Relaxed structures from a DFT study of one CO2 molecule in amorphous silicon oxycarbide with 9% C and no H (modelled as Si42C10O64)

They can include metastable forms, forms that only their symmetry keeps from distorting, and reference structures, such as a clean host or a free molecule. Many lattices were held, and may come from another functional. Learned potentials proposed many of the starting structures, and made any amorphous part.

A cell of the film with one added CO2 (11 C, 66 O and 42 Si atoms), relaxed in r2SCAN+rVV10:
119
Lattice="12.1767 0.158 0.2167 0.1586 11.6059 -0.4266 0.2166 -0.4225 12.1184" pbc="T T T"
Si 0.814 10.445 -0.287
Si 2.37 4.04 0.129
O 7.185 9.495 0.186
Si 4.471 6.006 0.273
C 4.897 7.829 0.526
C 3.709 2.784 0.56
Si 3.104 8.58 0.644
Si 11.929 4.82 0.838
Si 5.44 3.282 0.924
O 3.466 0.131 1.025
O 6.434 1.968 1.042
O 10.742 5.884 1.014
C 11.384 3.038 1.138
C 1.688 7.431 1.112
Si 9.438 2.857 1.229
O 0.539 10.076 1.263
C 8.328 4.489 1.39
Si 7.704 9.879 1.642
C 1.285 4.52 1.684
O 7.568 11.446 1.683
Si 3.14 1.526 1.789
O 3.802 5.734 1.821
O 3.15 9.622 1.887
Si 9.539 5.65 2.018
Si 0.568 8.631 1.983
O 9.253 9.665 2.042
O 1.574 1.727 2.19
O 11.286 8.124 2.212
Si 7.269 1.391 2.342
Si 2.224 6.038 2.277
Si 5.736 7.736 2.306
Si 0.518 2.953 2.396
O 5.7 3.869 2.447
O 8.93 7.073 2.412
O 8.759 2.041 2.492
O 6.392 6.295 2.588
O 6.894 8.845 2.574
Si 6.998 4.788 2.723
Si 9.818 8.367 2.785
O 5.238 10.842 2.986
O 3.922 1.557 3.209
Si 4.062 9.739 3.198
O 10.197 4.911 3.32
O 4.632 8.225 3.419
O 0.937 8.835 3.551
O 6.471 1.507 3.761
O 10.853 0.262 3.905
O 2.027 6.516 3.853
Si 5.073 0.753 4.021
O 12.239 3.116 4.179
O 7.712 4.543 4.173
O 9.811 8.432 4.395
O 3.155 10.314 4.374
C 9.844 0.108 4.478
Si 9.274 4.61 4.636
Si 1.137 7.67 4.66
O 8.841 -0.052 5.054
O 9.839 3.227 5.272
O 11.906 7.117 5.269
O 9.523 5.927 5.542
Si 10.314 7.354 5.496
Si 3.471 11.403 5.535
O 4.695 0.574 5.601
Si 11.435 2.994 5.588
O 2.145 0.907 5.957
O 1.707 8.427 5.994
O 11.757 1.604 6.378
O 11.794 4.163 6.659
O 9.965 8.02 6.906
O 3.34 10.46 6.862
O 0.804 10.898 6.937
Si 0.879 0.877 6.972
Si 1.902 9.669 7.052
Si 11.144 4.54 8.108
O 1.34 1.823 8.211
O 9.592 4.02 8.246
O 11.292 6.144 8.224
Si 10.332 7.432 8.354
O 1.853 9.05 8.537
O 2.356 4.344 8.803
O 7.048 3.345 9.125
O 11.031 8.704 9.059
Si 1.329 3.115 9.228
O 4.959 4.92 9.164
O 9.023 6.902 9.155
O 3.36 6.967 9.213
Si 8.662 3.264 9.346
O 11.989 3.843 9.29
O 9.14 1.712 9.455
Si 3.433 5.344 9.54
Si 2.317 8.126 9.763
O 4.653 2.462 9.962
Si 5.705 3.721 9.977
O 9.879 10.941 10.086
O 6.88 7.857 10.228
O 1.148 7.169 10.397
Si 10.57 9.5 10.386
O 3.615 0.143 10.586
Si 8.418 7.41 10.562
Si 9.889 0.936 10.663
O 11.472 1.306 10.666
O 8.863 3.976 10.788
Si 3.556 1.728 10.927
C 1.811 2.463 10.917
O 5.314 9.825 11.021
O 9.501 8.51 11.094
C 2.672 9.205 11.273
O 11.891 9.713 11.256
Si 3.904 10.569 11.265
O 0.514 4.938 11.364
C 3.183 5.202 11.367
Si 6.12 8.516 11.507
Si 0.369 1.465 11.638
Si 1.578 6.159 11.6
O 8.238 6.277 11.711
C 6.059 4.262 11.79
Si 7.908 4.689 11.908
O 0.969 0.021 12.1
O 9.282 1.482 12.068

A cell of the film with one added CO2 (11 C, 66 O and 42 Si atoms), relaxed in r2SCAN+rVV10:
119
Lattice="12.1767 0.158 0.2167 0.1586 11.6059 -0.4266 0.2166 -0.4225 12.1184" pbc="T T T"
Si 0.809 10.446 -0.283
Si 2.368 4.04 0.128
O 7.189 9.466 0.19
Si 4.467 6.005 0.278
C 4.892 7.829 0.526
C 3.709 2.786 0.559
Si 3.1 8.581 0.65
Si 11.926 4.821 0.838
Si 5.442 3.282 0.929
O 3.465 0.131 1.031
O 6.438 1.972 1.048
O 10.744 5.889 1.02
C 11.384 3.039 1.13
C 1.681 7.435 1.116
Si 9.438 2.857 1.222
O 0.523 10.081 1.269
C 8.33 4.488 1.389
Si 7.708 9.876 1.64
C 1.281 4.52 1.686
O 7.553 11.44 1.659
Si 3.144 1.53 1.79
O 3.796 5.738 1.827
O 3.149 9.618 1.898
Si 9.538 5.652 2.021
Si 0.565 8.634 1.993
O 9.253 9.668 2.046
O 1.578 1.729 2.193
O 11.285 8.125 2.248
Si 7.283 1.384 2.34
Si 2.217 6.04 2.282
Si 5.737 7.736 2.298
Si 0.514 2.952 2.391
O 8.928 7.076 2.409
O 8.773 2.03 2.482
O 5.699 3.871 2.452
O 6.392 6.295 2.566
O 6.893 8.848 2.583
Si 6.999 4.789 2.724
Si 9.809 8.371 2.799
O 5.235 10.849 2.982
O 3.937 1.571 3.202
Si 4.067 9.741 3.205
O 10.194 4.911 3.323
O 4.642 8.226 3.424
O 0.949 8.849 3.555
O 6.493 1.492 3.766
O 2.014 6.52 3.858
Si 5.08 0.759 4.02
O 12.208 3.081 4.164
O 7.711 4.549 4.173
O 9.767 8.425 4.409
O 3.17 10.308 4.391
Si 9.271 4.608 4.64
Si 1.135 7.684 4.667
O 9.821 3.22 5.274
O 11.896 7.15 5.279
Si 10.299 7.354 5.505
Si 3.485 11.405 5.545
O 4.692 0.598 5.596
Si 11.412 2.969 5.582
O 9.547 5.909 5.556
O 6.9 7.349 5.607
C 6.602 8.475 5.691
O 6.299 9.602 5.774
O 2.147 0.899 5.958
O 1.718 8.431 6
O 11.754 1.577 6.354
O 11.789 4.136 6.652
O 9.93 8.019 6.913
O 3.347 10.467 6.876
O 0.806 10.896 6.946
Si 0.875 0.872 6.965
Si 1.909 9.674 7.059
Si 11.139 4.534 8.096
O 1.327 1.83 8.201
O 9.588 4.017 8.243
O 11.285 6.141 8.199
Si 10.324 7.425 8.353
O 1.858 9.053 8.544
O 2.356 4.347 8.803
O 7.045 3.343 9.126
O 11.032 8.694 9.056
Si 1.325 3.118 9.222
O 4.959 4.923 9.167
O 9.023 6.893 9.163
O 3.363 6.97 9.219
Si 8.659 3.264 9.345
O 11.987 3.852 9.286
O 9.138 1.712 9.45
Si 3.433 5.345 9.543
Si 2.318 8.128 9.769
O 4.652 2.464 9.963
Si 5.704 3.723 9.979
O 9.884 10.939 10.075
O 6.877 7.859 10.221
O 1.148 7.17 10.399
Si 10.573 9.497 10.38
O 3.615 0.143 10.591
Si 8.415 7.411 10.566
Si 9.891 0.935 10.655
O 11.474 1.305 10.657
O 8.86 3.977 10.786
Si 3.555 1.728 10.927
C 1.81 2.463 10.913
O 5.316 9.827 11.03
O 9.5 8.513 11.09
C 2.67 9.207 11.281
O 11.892 9.71 11.252
Si 3.905 10.57 11.271
O 0.512 4.939 11.365
C 3.18 5.203 11.37
Si 6.117 8.511 11.506
Si 0.367 1.467 11.631
Si 1.575 6.161 11.603
O 8.232 6.278 11.714
C 6.057 4.263 11.793
Si 7.906 4.689 11.909
O 0.962 0.022 12.103
O 9.284 1.483 12.058

A cell of the film with one added CO2 (11 C, 66 O and 42 Si atoms), relaxed in r2SCAN+rVV10:
119
Lattice="12.1767 0.158 0.2167 0.1586 11.6059 -0.4266 0.2166 -0.4225 12.1184" pbc="T T T"
Si 0.778 10.473 -0.266
O 0.718 0.472 0.001
Si 2.34 4.068 0.141
O 7.149 9.529 0.192
Si 4.44 6.034 0.29
C 4.865 7.858 0.539
C 3.68 2.813 0.572
Si 3.072 8.608 0.659
Si 5.413 3.309 0.942
Si 11.898 4.85 0.852
O 3.44 0.159 1.038
O 10.715 5.918 1.031
O 6.406 1.996 1.069
C 11.354 3.068 1.148
C 1.653 7.462 1.128
Si 9.408 2.888 1.242
O 0.496 10.109 1.287
C 8.301 4.52 1.402
Si 7.682 9.908 1.646
C 1.254 4.549 1.698
O 7.532 11.472 1.696
Si 3.112 1.556 1.798
O 3.769 5.765 1.838
O 3.117 9.652 1.902
Si 9.51 5.685 2.034
Si 0.536 8.66 2.005
O 9.23 9.688 2.03
O 1.547 1.756 2.204
Si 2.191 6.068 2.293
Si 5.709 7.768 2.315
O 11.257 8.15 2.255
Si 7.254 1.415 2.361
Si 0.488 2.982 2.403
O 8.901 7.106 2.429
O 8.738 2.073 2.508
O 5.67 3.9 2.465
O 6.363 6.326 2.597
O 6.867 8.878 2.581
Si 6.969 4.82 2.735
Si 9.782 8.407 2.808
O 5.205 10.871 2.998
O 3.899 1.593 3.217
Si 4.031 9.766 3.211
O 10.166 4.943 3.337
O 4.606 8.255 3.431
O 0.92 8.871 3.568
O 6.454 1.523 3.788
O 1.988 6.543 3.87
Si 5.041 0.782 4.03
O 12.189 3.116 4.181
O 7.68 4.574 4.186
O 9.753 8.466 4.417
O 3.128 10.341 4.39
Si 9.241 4.647 4.652
Si 1.103 7.704 4.677
O 8.866 0.169 5.177
O 9.8 3.261 5.287
O 11.866 7.162 5.282
Si 10.272 7.393 5.512
O 4.667 0.6 5.611
Si 11.393 3.009 5.596
O 9.49 5.96 5.561
Si 3.441 11.43 5.55
C 8.321 0.843 5.963
O 2.113 0.934 5.968
O 1.677 8.454 6.013
O 11.719 1.614 6.373
O 11.763 4.174 6.669
O 7.77 1.501 6.754
O 9.926 8.053 6.927
O 3.312 10.489 6.877
Si 0.843 0.902 6.98
O 0.774 10.925 6.953
Si 1.873 9.697 7.069
Si 11.11 4.561 8.116
O 1.299 1.855 8.216
O 11.259 6.166 8.224
O 9.56 4.038 8.255
Si 10.302 7.455 8.369
O 1.824 9.082 8.555
O 2.324 4.373 8.817
O 7.012 3.374 9.142
O 11.005 8.722 9.078
Si 1.296 3.144 9.239
O 4.927 4.951 9.181
O 8.995 6.922 9.171
O 3.326 6.997 9.23
O 11.956 3.873 9.303
Si 8.625 3.283 9.352
O 9.11 1.734 9.473
Si 3.401 5.373 9.556
Si 2.284 8.155 9.781
O 4.62 2.492 9.975
Si 5.673 3.75 9.992
O 9.851 10.965 10.097
O 6.848 7.881 10.238
O 1.115 7.197 10.412
Si 10.54 9.523 10.401
O 3.58 0.171 10.6
Si 8.386 7.434 10.575
Si 9.859 0.96 10.68
O 11.442 1.331 10.678
O 8.83 3.998 10.796
Si 3.525 1.756 10.939
C 1.779 2.49 10.928
O 5.276 9.848 11.024
O 9.466 8.537 11.106
C 2.636 9.234 11.292
O 11.857 9.738 11.275
Si 3.871 10.597 11.277
O 0.484 4.966 11.378
C 3.151 5.232 11.383
Si 6.087 8.543 11.515
Si 0.338 1.494 11.649
Si 1.546 6.188 11.616
O 8.207 6.303 11.724
C 6.028 4.289 11.806
Si 7.879 4.714 11.918
O 9.254 1.506 12.085

A cell of the film with one added CO2 (11 C, 66 O and 42 Si atoms), relaxed in r2SCAN+rVV10:
119
Lattice="12.1767 0.158 0.2167 0.1586 11.6059 -0.4266 0.2166 -0.4225 12.1184" pbc="T T T"
Si 0.822 10.423 -0.279
Si 2.386 4.018 0.131
O 7.19 9.489 0.178
Si 4.484 5.986 0.282
C 4.912 7.808 0.528
C 3.728 2.762 0.563
Si 3.116 8.558 0.646
Si 11.943 4.799 0.838
Si 5.459 3.258 0.937
O 3.485 0.107 1.023
O 10.758 5.867 1.01
O 6.454 1.945 1.055
C 11.401 3.018 1.135
C 1.699 7.411 1.115
Si 9.455 2.837 1.23
O 0.539 10.059 1.274
C 8.347 4.468 1.396
Si 7.727 9.856 1.632
C 1.299 4.5 1.685
O 7.585 11.421 1.694
Si 3.157 1.502 1.787
O 3.815 5.715 1.829
O 3.156 9.598 1.891
Si 9.558 5.635 2.019
Si 0.583 8.61 1.992
O 9.276 9.638 2.02
O 1.591 1.704 2.186
O 11.304 8.097 2.241
Si 7.3 1.366 2.349
Si 2.236 6.017 2.283
Si 5.756 7.714 2.304
Si 0.535 2.933 2.391
O 8.947 7.054 2.418
O 8.786 2.02 2.495
O 5.719 3.846 2.46
O 6.412 6.273 2.59
O 6.916 8.822 2.565
Si 7.017 4.767 2.73
Si 9.829 8.354 2.794
O 5.251 10.81 2.972
O 3.938 1.529 3.208
Si 4.075 9.709 3.196
O 10.222 4.899 3.32
O 4.652 8.2 3.417
O 0.964 8.821 3.556
O 6.492 1.473 3.769
O 2.029 6.493 3.858
Si 5.088 0.718 4.009
O 12.245 3.07 4.169
O 7.735 4.516 4.18
O 9.8 8.42 4.404
O 3.177 10.286 4.378
Si 9.302 4.595 4.636
Si 1.148 7.654 4.665
O 9.863 3.217 5.27
O 11.91 7.115 5.273
O 9.535 5.913 5.543
Si 10.317 7.346 5.501
Si 3.5 11.369 5.541
O 4.731 0.527 5.596
Si 11.448 2.959 5.585
O 2.184 0.882 5.965
O 1.726 8.403 6
O 5.497 3.412 6.239
O 11.79 1.563 6.352
C 6.466 2.781 6.405
O 7.438 2.152 6.569
O 11.815 4.122 6.662
O 9.966 8.001 6.916
O 3.37 10.426 6.867
O 0.834 10.877 6.94
Si 0.905 0.854 6.967
Si 1.925 9.644 7.056
Si 11.162 4.514 8.105
O 1.353 1.807 8.206
O 11.309 6.12 8.211
O 9.608 4 8.251
Si 10.348 7.405 8.357
O 1.868 9.03 8.543
O 2.376 4.325 8.807
O 7.061 3.343 9.143
O 11.048 8.674 9.066
Si 1.347 3.095 9.227
O 4.979 4.911 9.183
O 3.374 6.949 9.22
O 9.044 6.868 9.163
Si 8.678 3.243 9.35
O 12.007 3.825 9.292
O 9.148 1.69 9.461
Si 3.449 5.327 9.545
Si 2.329 8.105 9.769
O 4.673 2.445 9.967
Si 5.718 3.712 9.998
O 9.896 10.917 10.086
O 6.895 7.827 10.228
O 1.161 7.146 10.4
Si 10.583 9.475 10.389
O 3.63 0.123 10.586
Si 8.433 7.383 10.565
Si 9.903 0.913 10.664
O 11.486 1.285 10.663
O 8.88 3.954 10.794
Si 3.574 1.708 10.929
C 1.828 2.441 10.917
O 5.318 9.794 11.004
O 9.51 8.489 11.095
C 2.679 9.185 11.279
O 11.901 9.687 11.263
Si 3.915 10.546 11.261
O 0.531 4.914 11.364
C 3.197 5.181 11.373
Si 6.131 8.493 11.501
Si 0.383 1.444 11.635
Si 1.592 6.137 11.604
O 8.253 6.256 11.72
C 6.075 4.243 11.806
Si 7.926 4.667 11.915
O 0.977 -0.002 12.104
O 9.3 1.459 12.071

A cell of the film with one added CO2 (11 C, 66 O and 42 Si atoms), relaxed in r2SCAN+rVV10:
119
Lattice="11.4653 -0.0098 0.0348 -0.0104 11.7536 -0.1837 0.0364 -0.1831 11.8966" pbc="T T T"
Si 0.862 6.265 -0.058
Si 11.262 8.87 -0.095
O 1.07 7.873 -0.021
Si 8.123 8.589 0.123
O 3.345 0.611 0.293
Si 2.543 3.954 0.338
Si 5.303 9.461 0.256
O 0.182 10.328 0.42
O 9.254 5.417 0.534
Si 5.569 3.938 0.603
O 1.119 3.335 0.831
Si 8.709 3.951 0.96
C 9.788 8.252 0.959
O 3.911 9.225 1.104
C 6.908 9.493 1.216
Si 9.981 6.466 1.542
C 3.89 3.925 1.6
C 7.872 1.147 1.674
C 0.266 5.88 1.677
C 7.023 4.072 1.788
Si 3.128 0.204 1.859
O 4.116 6.777 1.944
Si 0.356 10.883 1.913
O 11.159 0.588 2.023
Si 0.159 3.958 2.008
Si 7.484 11.162 2.006
C 9.932 3.235 2.133
O 1.939 10.973 2.147
O 9.071 10.803 2.204
O 4.539 11.409 2.208
Si 9.782 1.368 2.369
Si 3.748 8.288 2.42
O 6.788 6.855 2.493
Si 9.627 9.304 2.523
O 2.834 1.55 2.656
Si 6.959 2.464 2.739
Si 6.86 8.45 2.737
Si 3.888 5.396 2.759
O 2.15 8.113 2.869
Si 3.903 2.684 3.038
O 9.344 6.214 3.031
O 11.134 9.778 2.995
Si 6.729 5.364 3.135
Si 1.227 6.724 3.128
O 5.426 2.114 3.19
O 0.833 3.548 3.45
O 8.379 8.718 3.428
C 5.234 8.955 3.545
O 6.718 11.286 3.477
O 5.214 5.011 3.599
Si 5.16 10.786 3.562
O 9.886 1.547 4.049
Si 9.434 3.139 3.959
C 2.48 5.675 3.98
O 7.806 2.883 4.082
O 0.035 6.796 4.273
O 3.257 3.16 4.479
Si 10.078 6.02 4.48
Si 1.882 4.049 4.579
O 7.421 5.42 4.607
O 10.034 4.399 4.793
O 4.172 11.227 4.775
O 4.585 6.978 5.116
Si 5.484 8.278 5.243
Si 3.078 6.599 5.463
O 9.328 6.741 5.704
O 6.945 7.777 5.714
Si 7.75 6.38 5.865
O 2.148 7.898 5.879
O 1.137 4.093 6.037
Si 4.132 10.648 6.294
O 8.057 0.2 6.389
O 4.966 9.266 6.392
C 8.529 1.253 6.562
O 9.01 2.304 6.746
O 3.391 5.768 6.833
O 2.664 10.294 6.883
O 7.505 5.594 7.239
Si 1.977 8.849 7.216
O 5 -0.04 7.285
Si 0.896 4.454 7.608
O 0.458 9.169 7.685
O 1.258 6.001 8.031
O 10.839 4.541 8.206
Si 2.828 6.366 8.24
O 2.83 7.99 8.362
O 1.909 3.491 8.453
O 10.291 7.295 8.513
O 9.479 10.046 8.608
Si 5.788 0.039 8.664
O 6.619 1.425 8.686
Si 10.656 8.87 8.716
O 4.576 3.07 8.849
Si 7.469 5.335 8.831
O 6.856 10.614 8.794
Si 10.429 5.809 9.21
O 7.016 3.858 9.252
Si 3.228 3.774 9.364
O 3.458 5.414 9.38
O 6.373 6.382 9.414
Si 6 2.663 9.539
O 8.89 5.502 9.566
Si 8.254 10.517 9.634
O 4.555 0.207 9.728
O 11.09 8.96 10.251
O 11.363 5.788 10.582
O 8.303 0.161 10.739
O 8.257 9.268 10.657
O 3.025 3.1 10.83
Si 6.088 6.586 10.993
O 5.244 7.976 11.148
Si 4.763 0.465 11.316
C 5.912 2.055 11.377
O 5.44 10.766 11.505
O 8.633 2.757 11.557
O 5.55 5.141 11.573
Si 7.729 1.389 11.724
O 7.499 6.962 11.698
O 2.308 5.318 11.756

A cell of the film with one added CO2 (11 C, 66 O and 42 Si atoms), relaxed in r2SCAN+rVV10:
119
Lattice="11.4653 -0.0098 0.0348 -0.0104 11.7536 -0.1837 0.0364 -0.1831 11.8966" pbc="T T T"
Si 0.862 6.277 -0.058
Si 11.258 8.881 -0.096
O 1.068 7.886 -0.022
Si 8.125 8.599 0.124
O 3.352 0.623 0.291
Si 2.544 3.964 0.341
Si 5.306 9.475 0.259
O 0.179 10.346 0.403
O 9.255 5.423 0.538
Si 5.57 3.946 0.605
O 1.12 3.343 0.835
Si 8.71 3.957 0.965
C 9.786 8.262 0.962
O 3.914 9.238 1.107
C 6.912 9.505 1.219
Si 9.98 6.475 1.546
C 3.891 3.934 1.603
C 7.874 1.152 1.684
C 0.267 5.891 1.678
C 7.024 4.078 1.792
Si 3.137 0.213 1.856
O 4.115 6.786 1.942
Si 0.364 10.885 1.902
O 11.162 0.59 2.036
Si 0.161 3.969 2.011
Si 7.488 11.168 2.018
C 9.935 3.24 2.137
O 1.948 10.977 2.131
O 9.073 10.812 2.241
O 4.55 11.42 2.208
Si 9.785 1.37 2.381
Si 3.747 8.296 2.42
O 6.786 6.859 2.485
Si 9.634 9.309 2.535
O 2.837 1.554 2.658
Si 6.959 2.472 2.748
Si 6.86 8.453 2.734
Si 3.889 5.405 2.759
O 2.15 8.122 2.87
Si 3.903 2.691 3.041
O 9.348 6.211 3.036
O 11.156 9.764 2.969
Si 6.73 5.372 3.137
Si 1.227 6.733 3.131
O 5.426 2.123 3.195
O 8.377 8.712 3.425
O 0.831 3.565 3.455
C 5.233 8.958 3.546
O 6.724 11.283 3.495
O 5.214 5.022 3.601
Si 5.16 10.791 3.566
Si 9.43 3.146 3.956
C 2.486 5.688 3.983
O 9.883 1.557 4.062
O 7.806 2.904 4.087
O 0.038 6.791 4.28
O 3.255 3.169 4.481
Si 10.078 6.021 4.487
Si 1.885 4.063 4.582
O 7.416 5.443 4.611
O 10.023 4.397 4.81
O 4.17 11.235 4.774
O 4.597 6.982 5.14
Si 5.486 8.289 5.247
Si 3.083 6.61 5.467
O 9.78 10.456 5.453
O 9.331 6.748 5.709
O 6.956 7.804 5.718
Si 7.75 6.399 5.869
O 2.156 7.913 5.88
C 8.965 11.187 5.863
O 1.138 4.106 6.04
Si 4.138 10.665 6.297
O 4.977 9.285 6.393
O 8.157 0.156 6.462
O 3.381 5.773 6.837
O 2.674 10.308 6.891
O 7.502 5.613 7.243
Si 1.983 8.864 7.217
O 5.013 -0.021 7.279
Si 0.901 4.466 7.611
O 0.466 9.183 7.692
O 1.255 6.013 8.041
O 10.839 4.548 8.203
Si 2.827 6.377 8.245
O 2.834 8.001 8.363
O 1.913 3.502 8.455
O 10.295 7.303 8.501
O 9.476 10.054 8.6
Si 5.801 0.062 8.66
O 6.629 1.442 8.7
Si 10.658 8.877 8.711
Si 7.467 5.355 8.835
O 6.861 10.627 8.788
O 4.581 3.084 8.855
Si 10.433 5.82 9.207
O 7.017 3.879 9.263
Si 3.232 3.785 9.367
O 3.459 5.426 9.385
O 6.371 6.401 9.419
Si 6.006 2.677 9.543
O 8.892 5.519 9.563
Si 8.254 10.53 9.637
O 4.562 0.217 9.724
O 11.076 8.962 10.249
O 11.363 5.799 10.58
O 8.258 9.276 10.655
O 8.304 0.166 10.751
O 3.025 3.11 10.832
Si 6.088 6.598 10.999
O 5.245 7.987 11.154
Si 4.769 0.477 11.311
C 5.915 2.067 11.382
O 5.444 10.777 11.504
O 8.637 2.761 11.563
O 5.551 5.152 11.578
Si 7.729 1.396 11.731
O 7.501 6.973 11.701
O 2.307 5.328 11.758

A cell of the film with one added CO2 (11 C, 66 O and 42 Si atoms), relaxed in r2SCAN+rVV10:
119
Lattice="11.4653 -0.0098 0.0348 -0.0104 11.7536 -0.1837 0.0364 -0.1831 11.8966" pbc="T T T"
Si 0.856 6.278 -0.056
Si 11.254 8.886 -0.088
O 1.062 7.887 -0.016
Si 8.116 8.6 0.122
O 3.342 0.617 0.289
Si 2.536 3.965 0.339
Si 5.298 9.474 0.258
O 0.159 10.343 0.437
O 9.246 5.426 0.536
Si 5.561 3.948 0.602
O 1.111 3.346 0.834
Si 8.701 3.959 0.962
C 9.778 8.26 0.959
O 3.905 9.238 1.105
C 6.902 9.506 1.219
Si 9.973 6.475 1.544
C 3.883 3.936 1.601
C 7.866 1.157 1.685
C 0.259 5.891 1.679
C 7.015 4.082 1.789
Si 3.123 0.21 1.855
O 4.108 6.788 1.943
Si 0.353 10.889 1.936
Si 0.152 3.97 2.01
Si 7.478 11.173 2.017
O 11.156 0.597 2.052
C 9.925 3.246 2.136
O 1.941 10.969 2.133
O 9.064 10.812 2.219
O 4.537 11.421 2.208
Si 9.777 1.377 2.383
Si 3.738 8.299 2.42
O 6.781 6.864 2.489
Si 9.619 9.31 2.525
O 2.825 1.557 2.649
Si 6.949 2.476 2.745
Si 6.852 8.459 2.737
Si 3.882 5.407 2.757
O 2.141 8.123 2.869
Si 3.893 2.69 3.035
O 9.34 6.217 3.035
O 11.126 9.773 3.003
Si 6.722 5.375 3.136
Si 1.219 6.735 3.13
O 5.416 2.124 3.191
O 8.371 8.723 3.429
O 0.821 3.562 3.455
C 5.225 8.963 3.546
O 6.712 11.29 3.491
O 5.207 5.022 3.599
Si 5.15 10.795 3.565
Si 9.417 3.157 3.956
C 2.477 5.689 3.981
O 9.876 1.571 4.065
O 7.794 2.909 4.085
O 0.031 6.796 4.28
O 3.246 3.167 4.477
Si 10.069 6.027 4.487
Si 1.878 4.065 4.577
O 7.411 5.442 4.609
O 10.015 4.404 4.81
O 4.162 11.234 4.778
O 0.897 0.194 5.069
O 4.585 6.983 5.124
Si 5.475 8.288 5.244
Si 3.074 6.613 5.465
O 9.321 6.755 5.707
O 6.94 7.798 5.718
C 0.338 0.778 5.912
Si 7.741 6.399 5.868
O 2.15 7.919 5.88
O 1.135 4.1 6.035
Si 4.13 10.661 6.298
O 4.956 9.274 6.394
O 11.271 1.356 6.806
O 3.379 5.779 6.835
O 2.67 10.311 6.91
O 7.499 5.61 7.242
Si 1.976 8.863 7.222
O 5.017 -0.03 7.275
Si 0.885 4.445 7.609
O 0.454 9.192 7.683
O 1.244 5.995 8.032
O 10.826 4.542 8.206
Si 2.812 6.369 8.242
O 1.906 3.487 8.45
O 2.811 7.992 8.37
O 10.301 7.307 8.514
O 9.478 10.054 8.609
Si 5.794 0.058 8.662
O 6.622 1.44 8.688
Si 10.658 8.883 8.72
Si 7.462 5.354 8.834
O 6.867 10.633 8.777
O 4.574 3.079 8.853
Si 10.429 5.819 9.208
O 7.013 3.877 9.259
Si 3.222 3.778 9.365
O 3.446 5.418 9.381
O 6.364 6.399 9.416
Si 6.001 2.676 9.538
O 8.887 5.524 9.563
Si 8.255 10.532 9.635
O 4.556 0.214 9.722
O 11.091 8.978 10.255
O 11.36 5.797 10.582
O 8.249 9.277 10.655
O 8.297 0.167 10.751
O 3.015 3.107 10.831
Si 6.08 6.598 10.995
O 5.236 7.988 11.151
Si 4.76 0.474 11.311
C 5.908 2.065 11.379
O 5.438 10.775 11.501
O 8.628 2.764 11.561
O 5.542 5.152 11.574
Si 7.723 1.397 11.731
O 7.491 6.973 11.7
O 2.301 5.33 11.759

A cell of the film with one added CO2 (11 C, 66 O and 42 Si atoms), relaxed in r2SCAN+rVV10:
119
Lattice="11.4653 -0.0098 0.0348 -0.0104 11.7536 -0.1837 0.0364 -0.1831 11.8966" pbc="T T T"
Si 0.856 6.27 -0.056
Si 11.253 8.871 -0.096
O 1.064 7.879 -0.01
Si 8.113 8.593 0.121
O 3.341 0.614 0.287
Si 2.536 3.956 0.34
Si 5.294 9.465 0.257
O 0.158 10.337 0.411
O 9.245 5.419 0.533
Si 5.559 3.94 0.603
O 1.111 3.336 0.832
Si 8.699 3.953 0.959
C 9.778 8.253 0.957
O 3.902 9.227 1.105
C 6.9 9.498 1.217
Si 9.971 6.467 1.542
C 3.881 3.927 1.602
C 7.864 1.148 1.683
C 0.258 5.882 1.677
C 7.013 4.073 1.789
Si 3.123 0.206 1.852
O 4.102 6.778 1.945
Si 0.35 10.885 1.905
O 11.148 0.588 2.036
Si 0.152 3.962 2.008
Si 7.475 11.164 2.018
C 9.924 3.239 2.131
O 1.934 10.969 2.126
O 9.061 10.803 2.221
O 4.533 11.411 2.207
Si 9.771 1.371 2.374
Si 3.737 8.289 2.421
O 6.774 6.854 2.486
Si 9.615 9.302 2.524
O 2.825 1.549 2.651
Si 6.949 2.468 2.745
Si 6.849 8.448 2.733
Si 3.879 5.397 2.762
O 2.139 8.115 2.872
Si 3.892 2.683 3.038
O 9.338 6.206 3.032
O 11.132 9.77 2.982
Si 6.719 5.366 3.136
Si 1.218 6.725 3.13
O 5.416 2.116 3.192
O 8.368 8.705 3.42
O 0.82 3.556 3.453
C 5.223 8.953 3.544
O 6.707 11.284 3.489
O 5.204 5.013 3.601
Si 5.147 10.786 3.564
Si 9.42 3.147 3.95
C 2.472 5.679 3.986
O 9.873 1.559 4.054
O 7.796 2.902 4.084
O 0.026 6.794 4.276
O 3.245 3.161 4.478
Si 10.067 6.019 4.484
Si 1.873 4.051 4.581
O 7.41 5.434 4.608
O 10.016 4.395 4.806
O 4.157 11.225 4.775
O 4.582 6.978 5.127
Si 5.476 8.281 5.243
O 0.423 11.628 5.323
C 10.819 11.152 5.443
Si 3.071 6.607 5.467
O 9.759 10.666 5.53
O 9.321 6.744 5.706
O 6.94 7.788 5.716
Si 7.741 6.391 5.867
O 2.149 7.914 5.884
O 1.128 4.094 6.04
Si 4.133 10.657 6.299
O 4.963 9.272 6.392
O 3.375 5.774 6.839
O 2.681 10.302 6.92
O 7.498 5.602 7.241
Si 1.98 8.861 7.225
O 5.025 -0.032 7.269
Si 0.891 4.453 7.611
O 0.452 9.187 7.674
O 1.245 6.001 8.038
O 10.83 4.538 8.206
Si 2.815 6.369 8.247
O 2.814 7.992 8.376
O 1.906 3.493 8.455
O 10.294 7.299 8.501
O 9.486 10.055 8.618
Si 5.797 0.053 8.658
O 6.625 1.436 8.688
Si 10.655 8.874 8.712
Si 7.462 5.348 8.834
O 6.869 10.628 8.777
O 4.576 3.079 8.853
Si 10.428 5.816 9.206
O 7.016 3.871 9.26
Si 3.225 3.777 9.367
O 3.449 5.417 9.385
O 6.363 6.391 9.416
Si 6.002 2.67 9.538
O 8.886 5.519 9.562
Si 8.256 10.525 9.636
O 4.558 0.209 9.718
O 11.097 8.949 10.245
O 11.358 5.796 10.581
O 8.249 9.269 10.653
O 8.297 0.16 10.752
O 3.019 3.101 10.831
Si 6.077 6.59 10.995
O 5.233 7.979 11.151
Si 4.759 0.468 11.308
C 5.906 2.058 11.378
O 5.431 10.766 11.499
O 8.625 2.756 11.56
O 5.54 5.144 11.574
Si 7.719 1.39 11.731
O 7.489 6.966 11.699
O 2.3 5.321 11.758
